Relaxed structures from a DFT study of atomic C adsorbed on Rh(111) precovered with 4.0 N per nm²

They can include metastable forms and reference structures, such as a clean host or a free molecule. Learned potentials proposed many of the starting structures, and made any amorphous part.

A slab (N4Rh64), relaxed in rev-vdW-DF2 with the first 32 atoms held:
68
Lattice="10.7803 0 0 -5.3901 9.336 0 0 0 22.5" pbc="T T F"
Rh 0 1.556 6
Rh 2.695 1.556 6
Rh 5.39 1.556 6
Rh 8.085 1.556 6
Rh -1.347 3.89 6
Rh 1.347 3.89 6
Rh 4.043 3.89 6
Rh 6.738 3.89 6
Rh -2.695 6.224 6
Rh 0 6.224 6
Rh 2.695 6.224 6
Rh 5.39 6.224 6
Rh -4.043 8.558 6
Rh -1.348 8.558 6
Rh 1.348 8.558 6
Rh 4.043 8.558 6
Rh 1.347 0.778 8.2
Rh 4.043 0.778 8.2
Rh 6.738 0.778 8.2
Rh 9.433 0.778 8.2
Rh 0 3.112 8.2
Rh 2.695 3.112 8.2
Rh 5.39 3.112 8.2
Rh 8.085 3.112 8.2
Rh -1.347 5.446 8.2
Rh 1.347 5.446 8.2
Rh 4.043 5.446 8.2
Rh 6.738 5.446 8.2
Rh -2.695 7.78 8.2
Rh 0 7.78 8.2
Rh 2.695 7.78 8.2
Rh 5.39 7.78 8.2
Rh 1.343 2.335 10.33
Rh 6.734 2.335 10.33
Rh 1.343 7.003 10.33
Rh 6.734 7.003 10.329
Rh 0.009 0.001 10.37
Rh 5.399 0.001 10.37
Rh -1.351 2.349 10.387
Rh 4.039 2.349 10.388
Rh 0.009 4.669 10.37
Rh 2.69 4.667 10.37
Rh 5.399 4.669 10.37
Rh 8.08 4.667 10.37
Rh -1.351 7.017 10.387
Rh 4.039 7.017 10.388
Rh -2.7 9.334 10.37
Rh 2.69 9.334 10.37
Rh -1.351 3.939 12.533
Rh 4.039 3.939 12.533
Rh -1.352 8.607 12.533
Rh 4.039 8.607 12.533
Rh -0.044 1.523 12.626
Rh 2.724 1.522 12.622
Rh 5.346 1.523 12.626
Rh 8.114 1.522 12.622
Rh 1.345 3.895 12.608
Rh 6.736 3.895 12.609
Rh -2.666 6.19 12.622
Rh -0.044 6.191 12.626
Rh 2.724 6.19 12.622
Rh 5.346 6.191 12.626
Rh -4.045 8.563 12.609
Rh 1.345 8.563 12.609
N 1.342 2.324 13.653
N 6.732 2.324 13.653
N 1.342 6.992 13.653
N 6.732 6.992 13.653

A slab (N4Rh64), relaxed in rev-vdW-DF2 with the first 32 atoms held:
68
Lattice="10.7803 0 0 -5.3901 9.336 0 0 0 22.5" pbc="T T F"
Rh 0 1.556 6
Rh 2.695 1.556 6
Rh 5.39 1.556 6
Rh 8.085 1.556 6
Rh -1.347 3.89 6
Rh 1.347 3.89 6
Rh 4.043 3.89 6
Rh 6.738 3.89 6
Rh -2.695 6.224 6
Rh 0 6.224 6
Rh 2.695 6.224 6
Rh 5.39 6.224 6
Rh -4.043 8.558 6
Rh -1.348 8.558 6
Rh 1.348 8.558 6
Rh 4.043 8.558 6
Rh 1.347 0.778 8.2
Rh 4.043 0.778 8.2
Rh 6.738 0.778 8.2
Rh 9.433 0.778 8.2
Rh 0 3.112 8.2
Rh 2.695 3.112 8.2
Rh 5.39 3.112 8.2
Rh 8.085 3.112 8.2
Rh -1.347 5.446 8.2
Rh 1.347 5.446 8.2
Rh 4.043 5.446 8.2
Rh 6.738 5.446 8.2
Rh -2.695 7.78 8.2
Rh 0 7.78 8.2
Rh 2.695 7.78 8.2
Rh 5.39 7.78 8.2
Rh 4.037 2.337 10.335
Rh 9.427 2.337 10.335
Rh 1.342 7.005 10.335
Rh 6.732 7.005 10.335
Rh 5.385 0.001 10.378
Rh 10.775 0.001 10.378
Rh 1.344 2.338 10.378
Rh 6.734 2.338 10.378
Rh 0.01 4.662 10.38
Rh 2.69 4.669 10.378
Rh 5.4 4.662 10.38
Rh 8.08 4.669 10.378
Rh -1.351 7.006 10.378
Rh 4.039 7.006 10.378
Rh -2.685 9.33 10.38
Rh 2.705 9.33 10.38
Rh 1.342 3.893 12.518
Rh 6.732 3.893 12.518
Rh -1.353 8.562 12.518
Rh 4.037 8.561 12.518
Rh 0.026 1.541 12.624
Rh 2.655 1.538 12.619
Rh 5.417 1.541 12.624
Rh 8.045 1.538 12.619
Rh -1.353 3.933 12.619
Rh 4.038 3.933 12.619
Rh -2.669 6.209 12.624
Rh -0.04 6.206 12.619
Rh 2.721 6.208 12.624
Rh 5.35 6.206 12.619
Rh -4.048 8.601 12.619
Rh 1.342 8.601 12.619
N 4.033 2.34 13.66
N 9.423 2.34 13.66
N 1.337 7.008 13.66
N 6.728 7.008 13.66

A slab (N4Rh64), relaxed in rev-vdW-DF2 with the first 32 atoms held:
68
Lattice="10.7803 0 0 -5.3901 9.336 0 0 0 22.5" pbc="T T F"
Rh 0 1.556 6
Rh 2.695 1.556 6
Rh 5.39 1.556 6
Rh 8.085 1.556 6
Rh -1.347 3.89 6
Rh 1.347 3.89 6
Rh 4.043 3.89 6
Rh 6.738 3.89 6
Rh -2.695 6.224 6
Rh 0 6.224 6
Rh 2.695 6.224 6
Rh 5.39 6.224 6
Rh -4.043 8.558 6
Rh -1.348 8.558 6
Rh 1.348 8.558 6
Rh 4.043 8.558 6
Rh 1.347 0.778 8.2
Rh 4.043 0.778 8.2
Rh 6.738 0.778 8.2
Rh 9.433 0.778 8.2
Rh 0 3.112 8.2
Rh 2.695 3.112 8.2
Rh 5.39 3.112 8.2
Rh 8.085 3.112 8.2
Rh -1.347 5.446 8.2
Rh 1.347 5.446 8.2
Rh 4.043 5.446 8.2
Rh 6.738 5.446 8.2
Rh -2.695 7.78 8.2
Rh 0 7.78 8.2
Rh 2.695 7.78 8.2
Rh 5.39 7.78 8.2
Rh 8.085 0.004 10.325
Rh 2.693 4.664 10.329
Rh 8.081 4.663 10.337
Rh 2.69 0.001 10.354
Rh 5.395 0.015 10.366
Rh 10.767 0.009 10.366
Rh 1.353 2.342 10.362
Rh 4.036 2.341 10.364
Rh 6.752 2.334 10.383
Rh 9.428 2.326 10.385
Rh -0.005 4.674 10.381
Rh 5.391 4.674 10.39
Rh -1.352 6.992 10.359
Rh 1.359 7.001 10.368
Rh 4.04 6.995 10.366
Rh 6.733 7.003 10.367
Rh 5.327 1.578 12.538
Rh -0.018 6.27 12.515
Rh 5.395 6.285 12.525
Rh -1.314 8.533 12.529
Rh 8.093 1.558 12.606
Rh 4.065 3.846 12.616
Rh -1.317 3.861 12.622
Rh 1.307 3.901 12.607
Rh 6.695 3.86 12.617
Rh 2.7 6.237 12.596
Rh -2.699 6.296 12.608
Rh 1.279 8.532 12.612
Rh 4.043 8.52 12.605
Rh 2.717 1.505 12.652
Rh 0.032 1.588 12.658
Rh -4.066 8.54 12.671
N -2.709 4.697 13.622
N 2.691 4.672 13.643
N 2.667 9.309 13.64
N 1.361 0.774 13.764

A slab (N4Rh64), relaxed in rev-vdW-DF2 with the first 32 atoms held:
68
Lattice="10.7803 0 0 -5.3901 9.336 0 0 0 22.5" pbc="T T F"
Rh 0 1.556 6
Rh 2.695 1.556 6
Rh 5.39 1.556 6
Rh 8.085 1.556 6
Rh -1.347 3.89 6
Rh 1.347 3.89 6
Rh 4.043 3.89 6
Rh 6.738 3.89 6
Rh -2.695 6.224 6
Rh 0 6.224 6
Rh 2.695 6.224 6
Rh 5.39 6.224 6
Rh -4.043 8.558 6
Rh -1.348 8.558 6
Rh 1.348 8.558 6
Rh 4.043 8.558 6
Rh 1.347 0.778 8.2
Rh 4.043 0.778 8.2
Rh 6.738 0.778 8.2
Rh 9.433 0.778 8.2
Rh 0 3.112 8.2
Rh 2.695 3.112 8.2
Rh 5.39 3.112 8.2
Rh 8.085 3.112 8.2
Rh -1.347 5.446 8.2
Rh 1.347 5.446 8.2
Rh 4.043 5.446 8.2
Rh 6.738 5.446 8.2
Rh -2.695 7.78 8.2
Rh 0 7.78 8.2
Rh 2.695 7.78 8.2
Rh 5.39 7.78 8.2
Rh 8.085 0.009 10.331
Rh -0.008 4.664 10.331
Rh 5.39 4.668 10.339
Rh 2.687 0.005 10.359
Rh 5.396 0.008 10.356
Rh 10.768 0.004 10.361
Rh -1.34 2.33 10.386
Rh 1.338 2.343 10.361
Rh 4.048 2.336 10.367
Rh 6.736 2.337 10.391
Rh 2.695 4.669 10.375
Rh 8.082 4.668 10.391
Rh -1.352 6.993 10.356
Rh 1.356 6.997 10.377
Rh 4.041 7.002 10.375
Rh 6.739 6.997 10.367
Rh 5.329 1.528 12.521
Rh 2.693 6.225 12.51
Rh -2.701 6.291 12.521
Rh -1.312 8.538 12.532
Rh 0.03 1.539 12.648
Rh 8.09 1.597 12.622
Rh -1.381 3.865 12.622
Rh 1.367 3.905 12.604
Rh 3.989 3.857 12.615
Rh 6.763 3.876 12.621
Rh -0.02 6.282 12.61
Rh 5.392 6.287 12.615
Rh 1.288 8.547 12.61
Rh 4.039 8.534 12.604
Rh 2.717 1.56 12.668
Rh -4.035 8.537 12.668
N 0.002 4.697 13.647
N 5.368 4.681 13.629
N 2.671 9.32 13.647
N 1.356 0.773 13.761

A slab (CN4Rh64), relaxed in rev-vdW-DF2 with the first 32 atoms held:
69
Lattice="10.7803 0 0 -5.3901 9.336 0 0 0 20" pbc="T T F"
Rh 0 1.556 6
Rh 2.695 1.556 6
Rh 5.39 1.556 6
Rh 8.085 1.556 6
Rh -1.347 3.89 6
Rh 1.347 3.89 6
Rh 4.043 3.89 6
Rh 6.738 3.89 6
Rh -2.695 6.224 6
Rh 0 6.224 6
Rh 2.695 6.224 6
Rh 5.39 6.224 6
Rh -4.043 8.558 6
Rh -1.348 8.558 6
Rh 1.348 8.558 6
Rh 4.043 8.558 6
Rh 1.347 0.778 8.2
Rh 4.043 0.778 8.2
Rh 6.738 0.778 8.2
Rh 9.433 0.778 8.2
Rh 0 3.112 8.2
Rh 2.695 3.112 8.2
Rh 5.39 3.112 8.2
Rh 8.085 3.112 8.2
Rh -1.347 5.446 8.2
Rh 1.347 5.446 8.2
Rh 4.043 5.446 8.2
Rh 6.738 5.446 8.2
Rh -2.695 7.78 8.2
Rh 0 7.78 8.2
Rh 2.695 7.78 8.2
Rh 5.39 7.78 8.2
Rh -2.69 4.672 10.349
Rh 2.689 4.665 10.326
Rh -1.356 6.995 10.35
Rh 2.695 9.335 10.322
Rh 5.402 0.001 10.369
Rh 10.773 0.006 10.361
Rh 1.351 2.346 10.364
Rh 4.035 2.338 10.361
Rh 6.748 2.33 10.375
Rh 9.429 2.327 10.378
Rh -0.014 4.681 10.387
Rh 5.392 4.679 10.389
Rh -4.033 6.998 10.383
Rh 1.354 7.002 10.379
Rh 4.043 6.993 10.367
Rh -2.701 9.327 10.357
Rh 5.327 1.596 12.547
Rh 5.401 6.287 12.538
Rh 8.1 1.559 12.609
Rh -1.329 3.825 12.628
Rh 6.672 3.834 12.609
Rh 1.314 3.904 12.624
Rh 4.058 3.852 12.618
Rh 0.034 6.239 12.589
Rh 2.715 6.223 12.602
Rh 4.05 8.514 12.61
Rh -1.322 8.645 12.579
Rh 1.327 8.556 12.609
Rh 2.698 1.532 12.659
Rh 0.034 1.589 12.659
Rh -2.721 6.222 12.729
Rh -4.093 8.567 12.664
C -1.246 7.12 13.635
N 8.038 4.526 13.682
N 2.7 4.671 13.673
N 2.697 9.319 13.657
N 1.35 0.779 13.783

A slab (CN4Rh64), relaxed in rev-vdW-DF2 with the first 32 atoms held:
69
Lattice="10.7803 0 0 -5.3901 9.336 0 0 0 20" pbc="T T F"
Rh 0 1.556 6
Rh 2.695 1.556 6
Rh 5.39 1.556 6
Rh 8.085 1.556 6
Rh -1.347 3.89 6
Rh 1.347 3.89 6
Rh 4.043 3.89 6
Rh 6.738 3.89 6
Rh -2.695 6.224 6
Rh 0 6.224 6
Rh 2.695 6.224 6
Rh 5.39 6.224 6
Rh -4.043 8.558 6
Rh -1.348 8.558 6
Rh 1.348 8.558 6
Rh 4.043 8.558 6
Rh 1.347 0.778 8.2
Rh 4.043 0.778 8.2
Rh 6.738 0.778 8.2
Rh 9.433 0.778 8.2
Rh 0 3.112 8.2
Rh 2.695 3.112 8.2
Rh 5.39 3.112 8.2
Rh 8.085 3.112 8.2
Rh -1.347 5.446 8.2
Rh 1.347 5.446 8.2
Rh 4.043 5.446 8.2
Rh 6.738 5.446 8.2
Rh -2.695 7.78 8.2
Rh 0 7.78 8.2
Rh 2.695 7.78 8.2
Rh 5.39 7.78 8.2
Rh 10.777 -0.001 10.32
Rh 6.732 2.345 10.341
Rh 1.348 6.999 10.343
Rh 2.694 0.002 10.36
Rh 1.343 2.324 10.364
Rh 4.054 2.342 10.357
Rh 9.415 2.332 10.365
Rh 0.003 4.669 10.36
Rh 2.691 4.674 10.356
Rh 5.392 4.668 10.37
Rh 8.082 4.667 10.388
Rh -1.348 7.007 10.371
Rh 4.049 7.011 10.374
Rh 6.73 7.006 10.36
Rh 0.011 9.326 10.374
Rh 2.699 9.331 10.389
Rh -1.269 3.872 12.539
Rh -1.411 8.57 12.54
Rh 5.356 1.5 12.606
Rh -0.05 1.579 12.609
Rh 8.085 1.561 12.598
Rh 3.959 3.884 12.643
Rh -0.082 6.161 12.6
Rh 2.742 6.213 12.598
Rh 5.371 6.155 12.648
Rh 4.051 8.524 12.599
Rh -4.008 8.584 12.597
Rh 1.334 8.57 12.597
Rh 2.733 1.552 12.652
Rh 1.323 3.836 12.658
Rh -2.696 6.243 12.667
Rh 6.733 3.887 12.811
C 1.317 6.973 13.586
N 0.002 0.002 13.656
N 6.705 2.186 13.712
N 2.662 3.085 13.794
N 6.741 5.541 13.802

A slab (CN4Rh64), relaxed in rev-vdW-DF2 with the first 32 atoms held:
69
Lattice="10.7803 0 0 -5.3901 9.336 0 0 0 20" pbc="T T F"
Rh 0 1.556 6
Rh 2.695 1.556 6
Rh 5.39 1.556 6
Rh 8.085 1.556 6
Rh -1.347 3.89 6
Rh 1.347 3.89 6
Rh 4.043 3.89 6
Rh 6.738 3.89 6
Rh -2.695 6.224 6
Rh 0 6.224 6
Rh 2.695 6.224 6
Rh 5.39 6.224 6
Rh -4.043 8.558 6
Rh -1.348 8.558 6
Rh 1.348 8.558 6
Rh 4.043 8.558 6
Rh 1.347 0.778 8.2
Rh 4.043 0.778 8.2
Rh 6.738 0.778 8.2
Rh 9.433 0.778 8.2
Rh 0 3.112 8.2
Rh 2.695 3.112 8.2
Rh 5.39 3.112 8.2
Rh 8.085 3.112 8.2
Rh -1.347 5.446 8.2
Rh 1.347 5.446 8.2
Rh 4.043 5.446 8.2
Rh 6.738 5.446 8.2
Rh -2.695 7.78 8.2
Rh 0 7.78 8.2
Rh 2.695 7.78 8.2
Rh 5.39 7.78 8.2
Rh 2.696 0.006 10.334
Rh 6.731 2.342 10.331
Rh 0.005 4.668 10.327
Rh 5.382 4.661 10.34
Rh 5.39 0.006 10.376
Rh 8.072 0.003 10.371
Rh 10.777 0.001 10.366
Rh -1.342 2.341 10.363
Rh 1.348 2.33 10.389
Rh 4.06 2.332 10.393
Rh 2.696 4.665 10.373
Rh 8.075 4.66 10.39
Rh -4.035 6.998 10.372
Rh -1.355 7.002 10.376
Rh 1.343 6.991 10.361
Rh 4.039 6.996 10.363
Rh -0.031 1.533 12.529
Rh -2.71 6.226 12.51
Rh 5.407 1.52 12.607
Rh 2.703 1.6 12.623
Rh 8.143 1.556 12.605
Rh -1.356 3.876 12.594
Rh 1.38 3.875 12.63
Rh 3.985 3.906 12.629
Rh -0.037 6.253 12.612
Rh 5.406 6.281 12.603
Rh -4.081 8.545 12.622
Rh -1.318 8.544 12.63
Rh 6.741 3.902 12.727
Rh 2.688 6.221 12.65
Rh 1.3 8.538 12.658
Rh 4.092 8.601 12.669
N 2.686 0.004 13.66
N 6.774 2.207 13.703
N -0.018 4.679 13.657
N 5.285 4.777 13.701
C 2.703 7.782 13.688

A slab (N4Rh64), relaxed in rev-vdW-DF2 with the first 32 atoms held:
68
Lattice="10.7803 0 0 -5.3901 9.336 0 0 0 20" pbc="T T F"
Rh 0 1.556 6
Rh 2.695 1.556 6
Rh 5.39 1.556 6
Rh 8.085 1.556 6
Rh -1.347 3.89 6
Rh 1.347 3.89 6
Rh 4.043 3.89 6
Rh 6.738 3.89 6
Rh -2.695 6.224 6
Rh 0 6.224 6
Rh 2.695 6.224 6
Rh 5.39 6.224 6
Rh -4.043 8.558 6
Rh -1.348 8.558 6
Rh 1.348 8.558 6
Rh 4.043 8.558 6
Rh 1.347 0.778 8.2
Rh 4.043 0.778 8.2
Rh 6.738 0.778 8.2
Rh 9.433 0.778 8.2
Rh 0 3.112 8.2
Rh 2.695 3.112 8.2
Rh 5.39 3.112 8.2
Rh 8.085 3.112 8.2
Rh -1.347 5.446 8.2
Rh 1.347 5.446 8.2
Rh 4.043 5.446 8.2
Rh 6.738 5.446 8.2
Rh -2.695 7.78 8.2
Rh 0 7.78 8.2
Rh 2.695 7.78 8.2
Rh 5.39 7.78 8.2
Rh 10.778 0.002 10.326
Rh 6.73 2.352 10.341
Rh 2.695 4.668 10.35
Rh 2.684 0.006 10.368
Rh 5.397 0.003 10.367
Rh 8.086 0.011 10.378
Rh 1.343 2.322 10.367
Rh 4.053 2.341 10.359
Rh 9.414 2.332 10.368
Rh -0.005 4.663 10.355
Rh 5.391 4.668 10.369
Rh 8.077 4.666 10.384
Rh -1.363 7.004 10.36
Rh 1.345 7.001 10.354
Rh 4.053 7.01 10.367
Rh 6.731 7.009 10.356
Rh -1.265 3.895 12.533
Rh -0.021 6.21 12.528
Rh 2.687 6.27 12.528
Rh -1.366 8.547 12.539
Rh 1.323 8.487 12.529
Rh 5.362 1.49 12.601
Rh -0.047 1.587 12.606
Rh 2.73 1.558 12.65
Rh 8.085 1.552 12.588
Rh 3.946 3.905 12.637
Rh 5.346 6.167 12.633
Rh 3.993 8.514 12.605
Rh -4.01 8.582 12.592
Rh 1.308 3.897 12.661
Rh -2.671 6.237 12.654
Rh 6.729 3.898 12.809
N 5.37 9.329 13.628
N 6.71 2.192 13.693
N 2.646 3.105 13.77
N 6.731 5.572 13.772
